Relaxed structures from a DFT study of an O vacancy near the interface of SiO2 on Si0.75Ge0.25(110) strained to Si

They can include metastable forms and reference structures, such as a clean host or a free molecule. Learned potentials proposed many of the starting structures, and made any amorphous part.

A periodic cell (Ge24H6O72Si128), relaxed in HSE06:
230
Lattice="10.8886 0 0 0 11.5491 0 -0.1192 0.8476 31.2664" pbc="T T T"
Si 8.157 9.955 0.514
Si 7.94 2.174 0.621
Si 1.525 4.106 0.565
Si 7.986 6.08 0.62
Si 1.56 0.343 0.709
Si 2.921 6.017 0.701
Si 1.55 7.884 0.699
Si 2.77 9.888 0.733
Si 6.667 0.2 0.774
Si 2.943 2.233 0.786
Si 6.765 8.073 0.782
Si 6.701 4.146 0.861
Si 9.518 2.209 2.441
Si 9.567 9.939 2.442
Si 0.032 0.315 2.527
Si 0.038 4.129 2.458
Si 9.52 6.033 2.451
Ge 0.04 7.961 2.556
Si 5.417 0.236 2.741
Si 4.098 6.052 2.714
Si 4.046 9.906 2.699
Si 4.113 2.175 2.777
Ge 5.449 4.122 2.843
Ge 5.468 8.006 2.762
Si 8.198 2.196 4.454
Si 1.327 4.166 4.471
Si 8.241 6.052 4.484
Ge 8.238 9.911 4.488
Si 1.265 0.268 4.55
Si 6.829 0.289 4.588
Ge 2.65 2.194 4.619
Si 2.702 6.062 4.579
Si 1.325 7.956 4.597
Ge 2.683 9.906 4.629
Si 6.91 4.134 4.673
Si 6.873 7.957 4.651
Si 9.537 6.094 6.45
Si -0.006 0.244 6.508
Si 5.496 0.258 6.532
Ge 9.504 2.173 6.466
Ge 0.02 4.155 6.478
Si 5.499 4.152 6.546
Si 4.113 6.054 6.482
Si 0.006 7.989 6.535
Si 5.471 7.981 6.547
Si 9.539 9.893 6.51
Ge 4.11 2.209 6.569
Si 4.116 9.903 6.554
Si 8.152 2.196 8.449
Ge 8.153 6.067 8.403
Si 8.175 9.902 8.445
Ge 1.374 0.269 8.466
Si 6.821 0.27 8.464
Si 2.732 2.224 8.512
Si 1.368 4.112 8.466
Si 6.8 4.107 8.481
Ge 2.746 6.06 8.452
Si 1.364 8.006 8.462
Si 6.777 8.013 8.504
Si 2.77 9.878 8.489
Si 4.034 2.206 10.447
Si 9.51 2.193 10.377
Si 0.013 4.089 10.391
Ge 5.438 4.131 10.443
Si 4.101 6.096 10.412
Ge 9.569 6.068 10.383
Si 0.041 8.03 10.413
Si 9.533 9.906 10.377
Si -0.015 11.824 10.423
Ge 5.431 11.819 10.423
Si 5.457 7.994 10.46
Si 4.061 9.866 10.457
Si 8.152 2.199 12.305
Si 1.339 4.106 12.333
Ge 2.694 6.075 12.334
Si 1.362 11.808 12.342
Si 2.695 2.191 12.373
Si 6.801 4.1 12.397
Ge 8.156 6.06 12.371
Si 1.324 8.031 12.391
Si 6.763 7.999 12.421
Si 2.728 9.906 12.402
Ge 8.182 9.905 12.36
Si 6.795 11.842 12.384
Ge 9.537 2.224 14.239
Si 4.069 2.175 14.281
Si 5.435 4.077 14.307
Si 0.026 4.161 14.278
Ge 4.113 6.077 14.318
Si 9.548 6.072 14.297
Si -0.013 7.99 14.339
Ge 0.031 11.784 14.332
Si 5.434 11.832 14.305
Si 5.443 8.044 14.382
Si 4.046 9.927 14.375
Si 9.497 9.87 14.361
Si 1.471 4.106 16.134
Si 2.789 2.173 16.236
Si 6.753 4.096 16.234
Ge 8.086 6.062 16.184
Si 6.765 11.833 16.24
Ge 8.214 2.2 16.26
Si 2.735 6.045 16.252
Si 8.089 9.917 16.254
Si 1.365 11.855 16.32
Ge 1.308 7.984 16.357
Si 6.7 8.029 16.384
Si 2.721 9.932 16.361
Si 9.521 5.941 18.046
Si 0.2 4.204 18.05
Si 4.125 2.187 18.182
Si 9.68 2.337 18.172
Si 5.457 4.11 18.196
Si 4.046 5.988 18.187
Si 10.651 7.985 18.241
Si 9.407 9.992 18.178
Si -0.021 11.823 18.248
Si 5.461 11.805 18.198
Si 5.284 7.954 18.361
Si 4.007 9.987 18.367
H 3.203 2.186 19.355
O 8.666 2.759 19.401
O 8.62 5.497 19.358
O 6.404 4.096 19.548
O 1.055 4.345 19.465
O 3.128 5.963 19.549
O 6.433 11.75 19.527
O 8.536 10.158 19.574
O 0.869 11.6 19.613
O 3.134 10.292 19.744
O 6.069 7.69 19.805
Si 7.971 4.126 19.93
Si 1.923 5.337 20.411
Si 0.287 7.927 20.514
Si 7.412 10.887 20.474
Si 1.778 10.658 20.567
O 1.034 6.558 20.978
O 1.087 9.259 20.968
H 9.867 7.954 21.192
Si 6.096 8.209 21.331
O 6.631 9.731 21.291
O 8.209 4.136 21.501
O 8.029 11.909 21.56
O 2.494 4.513 21.663
O 4.631 8.227 22.032
O 1.952 11.455 21.951
O 6.989 7.239 22.288
O 3.051 2.102 22.585
O 4.919 3.958 22.609
Si 3.321 3.684 22.744
Si 8.671 4.585 22.96
O 9.144 6.14 23.038
Si 7.659 0.816 23.067
O 6.553 1.982 23.099
Si 2.05 0.973 23.157
O 9.914 3.695 23.447
Si 8.078 7.275 23.5
O 0.664 1.67 23.622
Si 4.446 8.341 23.637
Si 6.03 3.397 23.657
O 8.414 8.859 23.705
O 8.995 1.262 23.829
O 7.322 4.355 23.847
O 7.006 11.135 23.85
O 3.231 9.318 23.995
Si 10.182 2.281 24.187
O 4.059 6.88 24.243
O 2.873 4.052 24.265
O 5.829 8.887 24.291
Si 7.228 9.688 24.481
O 2.65 11.792 24.475
H 0.399 9.182 24.801
O 0.794 10.052 24.837
Si 2.385 10.276 24.985
O 5.26 3.281 25.09
O 7.779 6.844 25.054
Si 3.798 3.797 25.577
O 10.137 2.553 25.794
Si 3.557 6.719 25.779
O 1.97 7.046 25.918
O 7.6 9.893 26.041
O 10.261 7.13 26.093
O 9.022 4.877 26.302
O 3.895 5.235 26.325
Si 8.78 6.471 26.271
O 3.118 2.684 26.522
O 2.87 10.032 26.518
O 4.364 7.843 26.601
H 6.77 12.234 26.62
Si 9.454 3.462 26.945
Si 0.74 7.104 26.962
Si 6.802 10.852 27.096
O 5.312 10.276 27.21
Si 4.074 9.278 27.294
O 8.139 2.792 27.62
O 8.151 7.039 27.641
O 1.234 1.337 27.916
O 0.795 8.423 27.876
Si 2.542 2.295 27.973
O 0.863 5.869 27.971
O 10.447 3.684 28.204
O 7.438 10.798 28.582
O 2.127 3.674 28.714
O 3.674 1.522 28.84
Si 0.766 4.533 28.847
O 7.306 4.95 28.863
O 3.84 8.879 28.851
O 9.733 12.023 28.944
O 5.92 2.809 29.035
Si 7.43 3.359 28.963
Si 7.419 6.539 28.984
O 5.935 7.178 29.081
O 9.591 9.442 29.147
Si 0.452 12.144 29.124
Si 0.301 9.206 29.181
O 1.044 10.642 29.232
Si 8.771 10.805 29.475
Si 4.765 7.992 29.85
Si 4.769 2.084 29.889
O 8.291 2.968 30.289
O 8.329 6.905 30.283
O 0.549 4.886 30.409
O 0.678 1.371 30.519
O 3.804 6.964 30.65
O 0.626 8.441 30.554
O 5.479 0.931 30.77
H 3.573 10.767 30.843
O 4 3.095 30.887
O 5.497 9.005 30.868
H 5.601 5.037 31.016

A periodic cell (Ge48H12O145Si256, charge +2), relaxed in HSE06:
461
Lattice="10.8886 11.5491 0 -10.8886 11.5491 0 -0.1192 0.8476 31.2664" pbc="T T T"
Si -9.551 11.822 0.44
Si 1.465 4.084 0.52
Si 1.482 15.619 0.524
Si -2.956 6.06 0.611
Si 1.445 7.873 0.636
Si -8.256 9.869 0.638
Si 1.47 11.846 0.62
Si 7.932 13.726 0.616
Si 2.779 17.594 0.625
Si 1.343 19.452 0.596
Si 2.83 6.007 0.7
Si 2.703 9.858 0.707
Si -8.094 13.696 0.691
Si -2.982 13.673 0.653
Si -2.929 17.546 0.664
Si -4.216 8.013 0.821
Si -2.838 9.902 0.778
Si -4.288 11.728 0.845
Si 6.622 11.782 0.815
Si 2.881 13.724 0.756
Si 6.641 15.672 0.817
Si 6.679 7.925 0.903
Si -4.249 15.632 0.853
Si 7.854 9.871 1.166
Si -0.022 0.315 2.444
Si -0.015 4.115 2.435
Si -1.431 6.013 2.446
Si 0.003 15.631 2.448
Si -1.427 2.198 2.453
Si -0.022 11.829 2.5
Si -1.421 13.724 2.464
Si -1.414 17.528 2.489
Ge -0.011 7.934 2.551
Si -6.97 9.892 2.636
Si -1.379 9.905 2.6
Ge -0.005 19.448 2.581
Si 3.992 6.002 2.725
Si 3.96 9.891 2.69
Si -6.935 13.667 2.728
Si 3.96 17.602 2.668
Si -1.311 21.456 2.659
Ge -5.546 7.988 2.763
Si -5.589 11.766 2.759
Si 5.33 11.773 2.785
Si 4.027 13.719 2.767
Ge -5.553 15.609 2.805
Ge 5.356 15.679 2.787
Ge 5.338 7.971 2.871
Si 1.255 4.144 4.47
Si -2.721 6.042 4.474
Si -9.683 11.804 4.503
Si 1.212 11.802 4.534
Si -2.76 13.715 4.462
Si 8.127 13.746 4.455
Si 1.27 15.687 4.477
Si -2.724 17.548 4.499
Si 2.639 6.034 4.617
Si -4.107 7.939 4.645
Si 1.274 7.929 4.596
Ge -8.271 9.89 4.609
Ge -2.735 9.891 4.582
Ge 2.624 9.888 4.647
Ge 8.143 9.892 4.637
Si -4.147 11.818 4.597
Si 6.763 11.837 4.616
Ge -8.309 13.73 4.628
Ge 2.599 13.721 4.639
Si 6.818 15.682 4.637
Si 2.647 17.576 4.589
Si 1.283 19.473 4.615
Si 6.813 7.915 4.703
Si -4.08 15.638 4.65
Si -1.419 6.086 6.445
Si -0.06 0.239 6.481
Ge -1.448 2.164 6.466
Ge -0.044 4.149 6.481
Si 4.061 6.026 6.51
Si -0.048 7.972 6.538
Si -6.829 9.889 6.541
Si -5.451 11.793 6.55
Si -0.058 11.776 6.505
Ge -1.448 13.697 6.474
Ge -0.036 15.674 6.486
Si 5.452 15.688 6.545
Si -1.414 17.611 6.46
Si 4.062 17.583 6.489
Si -0.05 19.505 6.544
Si -5.478 7.963 6.555
Si 5.411 7.956 6.595
Si -1.403 9.877 6.564
Si 4.069 9.887 6.567
Si 5.44 11.797 6.564
Ge -6.837 13.739 6.575
Ge 4.061 13.748 6.586
Si -5.444 15.675 6.557
Si -1.38 21.425 6.595
Ge -2.78 6.061 8.412
Ge -9.561 11.811 8.447
Ge -2.78 17.598 8.422
Si 1.317 4.103 8.469
Ge 2.7 6.047 8.479
Si -4.159 8.004 8.508
Si 1.321 7.993 8.466
Si 6.737 7.997 8.538
Si -8.169 9.867 8.48
Si -2.758 9.891 8.487
Si 2.724 9.866 8.504
Si 8.127 9.891 8.501
Si -4.114 11.806 8.478
Ge 1.33 11.808 8.468
Si 6.781 11.811 8.488
Si -2.778 13.727 8.468
Si 8.111 13.736 8.461
Si -8.206 13.765 8.519
Si 2.687 13.762 8.528
Si -4.131 15.638 8.49
Si 1.32 15.647 8.474
Si 6.761 15.648 8.48
Ge 2.702 17.592 8.461
Si 1.322 19.538 8.466
Si -1.408 2.188 10.382
Si -0.02 4.085 10.402
Ge -1.352 6.064 10.388
Si 4.071 6.085 10.433
Si 0.011 8.022 10.426
Si -6.867 9.859 10.45
Si -1.386 9.899 10.403
Ge -5.495 11.81 10.435
Si -0.044 11.815 10.44
Ge 5.396 11.813 10.445
Si -1.408 13.732 10.392
Si -0.02 15.628 10.406
Ge 5.407 15.673 10.448
Ge -1.35 17.608 10.393
Si 4.068 17.635 10.416
Si 0.009 19.568 10.423
Si -1.383 21.449 10.41
Si -0.045 23.369 10.421
Si -5.469 7.986 10.465
Si 5.421 7.985 10.494
Si 4.026 9.859 10.472
Si -6.89 13.748 10.452
Si 4.001 13.75 10.46
Ge -5.482 15.668 10.459
Si 1.318 4.106 12.342
Si -9.547 11.808 12.34
Si -2.757 13.742 12.323
Si 8.131 13.748 12.312
Si 1.314 15.651 12.346
Ge 2.67 17.618 12.342
Ge -2.755 6.06 12.379
Ge 2.677 6.071 12.36
Si -4.148 7.998 12.42
Si 1.306 8.026 12.402
Si -8.184 9.904 12.402
Ge -2.728 9.903 12.382
Si 2.706 9.903 12.425
Ge 8.158 9.905 12.386
Si -4.116 11.838 12.39
Si 1.342 11.806 12.36
Si 6.774 11.842 12.401
Si -8.214 13.74 12.384
Si 2.673 13.737 12.39
Si -4.106 15.645 12.41
Si 6.78 15.648 12.4
Ge -2.758 17.607 12.379
Si 1.304 19.576 12.395
Si 6.741 7.998 12.451
Ge -1.359 2.23 14.239
Si 0.02 4.169 14.292
Si -1.351 6.076 14.303
Ge 4.111 6.076 14.34
Si -5.465 11.835 14.312
Si 5.419 11.834 14.324
Si -6.823 13.732 14.286
Si 4.055 13.726 14.295
Ge -1.366 13.77 14.26
Si -5.455 15.629 14.331
Si 5.422 15.628 14.315
Si 0.008 15.709 14.294
Si -1.354 17.622 14.295
Ge 4.102 17.625 14.317
Si -0.027 19.538 14.344
Ge 0.019 23.34 14.333
Si -5.459 8.044 14.38
Si -0.017 7.989 14.356
Si 5.434 8.046 14.423
Si -6.852 9.929 14.37
Si -1.397 9.87 14.372
Si 4.035 9.928 14.399
Ge 0.024 11.786 14.359
Si -1.401 21.422 14.373
Si 1.481 4.124 16.146
Si 1.462 15.66 16.148
Ge -2.805 6.069 16.192
Si -4.125 11.836 16.243
Si -8.093 13.741 16.243
Si 6.748 15.65 16.241
Ge -2.799 17.621 16.188
Si 2.76 6.058 16.291
Si -2.8 9.921 16.258
Si 8.082 9.92 16.262
Si 6.76 11.838 16.253
Si -9.511 11.872 16.308
Si 2.781 13.729 16.254
Ge -2.675 13.752 16.291
Ge 8.206 13.755 16.256
Si -4.133 15.651 16.266
Si 2.731 17.595 16.252
Si -4.191 8.035 16.375
Ge 1.321 7.986 16.37
Si 6.7 8.03 16.431
Si -8.173 9.939 16.353
Si 2.729 9.938 16.397
Si 1.364 11.858 16.355
Ge 1.311 19.536 16.351
Si -1.35 17.512 18.037
Si 0.205 4.214 18.055
Si -1.36 5.953 18.05
Si 0.21 15.767 18.077
Si -1.206 2.348 18.155
Si 4.074 6.008 18.242
Si -1.474 9.986 18.177
Si -5.437 11.81 18.192
Si 5.47 11.827 18.222
Si -6.759 13.749 18.195
Si 4.124 13.751 18.197
Si -1.198 13.897 18.205
Si -5.418 15.669 18.242
Si 5.461 15.669 18.208
Si 4.052 17.546 18.179
Si -0.216 19.552 18.246
Si -1.449 21.563 18.152
Si -0.004 23.395 18.226
Si -5.607 7.964 18.34
Si -0.219 7.99 18.253
Si -0.019 11.824 18.291
Si -6.892 9.992 18.359
Si 4.024 9.996 18.412
Si 5.319 7.973 18.453
O -2.292 17.089 19.326
O -2.262 5.505 19.362
H -7.688 13.733 19.364
H 3.204 13.745 19.373
O -2.206 14.339 19.434
O 8.66 14.308 19.382
O 1.061 4.346 19.473
O -4.455 11.745 19.513
O 6.467 11.805 19.541
O 1.063 15.922 19.496
O 3.142 17.535 19.547
O 3.131 5.977 19.587
O -2.371 10.112 19.56
O 8.587 10.214 19.558
O -10.024 11.624 19.608
O -4.47 15.654 19.599
O 6.41 15.659 19.563
O -7.771 10.289 19.739
O 0.864 11.585 19.666
O -4.813 7.696 19.78
O 3.144 10.291 19.792
Si -2.906 4.129 19.921
O 6.101 7.762 19.922
Si -2.894 15.717 19.939
Si 1.924 5.331 20.428
Si -3.48 10.87 20.448
Si 1.949 16.915 20.424
Si 0.295 7.92 20.529
Si 7.492 10.972 20.456
Si 0.311 19.503 20.521
Si 1.784 10.645 20.609
Si -9.112 10.69 20.563
O 1.028 6.544 21.005
O 1.099 9.243 21.025
O 1.072 18.145 20.999
O 1.064 20.858 21.013
H -1.02 7.96 21.191
H -1.004 19.507 21.196
Si -4.817 8.214 21.303
O -4.273 9.735 21.284
Si 6.251 8.323 21.421
O 6.769 9.841 21.351
O -2.627 4.119 21.491
O -2.821 11.898 21.506
O 8.131 11.982 21.545
O -2.574 15.799 21.496
O 2.506 4.491 21.669
O 2.546 16.097 21.674
O -8.926 11.517 21.936
O -6.302 8.243 21.969
O 1.961 11.417 22.018
O -3.956 7.24 22.289
O 4.868 8.389 22.257
O -3.675 18.975 22.39
O -7.696 13.658 22.615
O 3.059 13.662 22.551
O 4.98 15.474 22.59
O -5.904 15.585 22.572
Si 3.374 15.237 22.728
Si -7.491 15.258 22.733
Si -2.16 4.637 22.923
O -1.748 6.206 22.978
Si -3.203 12.395 22.991
O -4.237 13.624 22.99
Si -2.124 16.182 22.971
Si 7.805 12.431 23.051
Si -8.753 12.564 23.149
O 6.621 13.506 23.131
O -1.597 17.721 23.131
Si 2.082 12.542 23.17
O -0.869 3.82 23.428
Si -2.831 7.311 23.466
O -0.93 15.236 23.469
O 0.796 1.795 23.631
Si -6.486 8.352 23.572
O -2.528 8.906 23.628
O 0.689 13.205 23.649
Si 6.107 14.949 23.637
Si -4.773 15.014 23.593
Si -2.63 18.864 23.621
O -3.492 4.357 23.825
O -3.936 11.203 23.765
O -1.858 12.777 23.775
O 9.147 12.919 23.753
O -3.498 15.983 23.822
Si 4.729 8.461 23.858
O -7.745 9.276 23.945
O 7.302 11.188 23.959
O -2.19 20.43 23.987
Si -0.587 2.407 24.155
O -5.127 8.96 24.219
O 3.557 9.472 24.228
H 0.6 9.656 24.162
Si -0.698 13.805 24.186
O 4.095 18.428 24.19
H 0.375 21.096 24.199
O 2.977 4.095 24.26
O 2.96 15.588 24.263
O 4.308 6.98 24.362
Si -3.719 9.746 24.379
O -8.222 11.764 24.455
O 2.699 11.86 24.512
O 6.121 8.999 24.599
Si 7.529 9.787 24.641
O -3.089 6.878 25.026
O 1.007 9.837 25.009
Si -8.523 10.255 24.968
O -5.513 14.856 25.036
O 0.767 21.507 24.97
Si 2.53 10.361 25.094
O 5.362 14.83 25.081
O -3.046 18.375 25.12
Si -6.961 15.369 25.55
Si 3.905 15.359 25.563
Si 3.61 18.257 25.728
O -0.714 2.625 25.763
Si 3.591 6.699 25.79
O 1.985 6.91 25.763
O -0.793 14.033 25.795
O -3.343 9.944 25.935
O 2.007 18.496 25.85
O -0.632 7.149 26.122
O -0.613 18.625 26.181
O -1.883 4.905 26.329
O 4.013 5.239 26.33
Si -2.118 6.504 26.268
O 7.923 10.32 26.309
O 4.014 16.798 26.296
O -1.848 16.363 26.392
Si -2.082 17.949 26.352
O -8.038 10.024 26.497
H -4.227 12.276 26.516
H 6.216 12.36 26.528
O -7.592 14.247 26.506
O 3.264 14.248 26.53
O -6.521 7.861 26.552
O 4.205 7.831 26.749
O 2.956 10.218 26.663
Si -1.429 3.485 26.931
Si 0.799 7.044 26.858
Si 0.816 18.498 26.926
Si -4.135 10.896 26.99
Si -1.438 14.914 26.983
O -5.601 10.293 27.2
Si 6.562 11.099 27.169
Si -6.825 9.278 27.267
O 5.43 10.038 27.293
Si 4.01 9.265 27.423
O -2.806 7.053 27.619
O 8.149 14.331 27.607
O -9.475 12.848 27.722
O -2.774 14.297 27.663
O -2.775 18.554 27.679
O 0.903 5.769 27.833
O 1.051 8.303 27.838
Si 8.915 10.665 27.842
O 1.398 12.808 27.79
O 0.924 17.182 27.824
O 9.945 11.882 27.917
Si -8.221 13.839 27.919
Si 2.661 13.793 27.942
O 0.979 19.707 27.978
O -0.43 3.624 28.196
O -0.409 15.056 28.224
O -3.393 10.837 28.422
O -1.296 20.915 28.448
O 7.514 11.164 28.485
O -1.008 11.984 28.542
O 2.15 3.615 28.695
O -1.182 9.39 28.699
Si -10.408 12.05 28.744
Si 0.794 4.493 28.784
O -7.059 8.872 28.819
O -7.162 13.027 28.83
O 3.787 12.995 28.803
O 2.178 15.101 28.763
Si 0.798 15.938 28.819
O -3.529 4.941 28.89
O -3.553 16.472 28.936
Si -3.501 6.542 28.973
O 3.83 8.934 28.987
Si 0.382 9.148 29.028
Si 0.549 12.085 28.958
Si -3.455 14.873 29.014
Si 7.463 14.9 28.97
Si -3.504 18.062 29.028
Si 0.252 20.68 28.999
O 1.013 22.096 28.964
O -5.014 7.111 29.077
O 1.128 10.582 29.131
Si -1.945 10.768 29.076
O -4.974 14.363 29.1
O 5.952 14.35 29.065
O -4.996 18.696 29.11
Si -6.162 7.973 29.828
Si 4.743 7.958 29.915
Si -6.114 13.59 29.92
Si 4.807 13.595 29.902
O -10.501 12.708 30.233
O 0.548 4.904 30.328
O -2.613 6.961 30.274
O -2.596 14.457 30.332
O 8.314 14.473 30.296
O 0.536 16.389 30.348
O -2.611 18.493 30.323
O 0.663 12.841 30.385
O 0.514 8.465 30.485
O 0.221 20.179 30.527
O 3.723 18.531 30.626
O 3.772 6.931 30.688
O -2.045 10.86 30.681
O -5.412 8.978 30.842
H -7.43 10.701 30.766
O -5.415 12.429 30.792
O 5.526 12.426 30.763
O 5.499 8.953 30.937
H 3.549 10.748 30.854
O -6.941 14.574 30.9
O 3.991 14.555 30.904
H -5.314 16.547 30.98
H 5.562 16.548 30.955
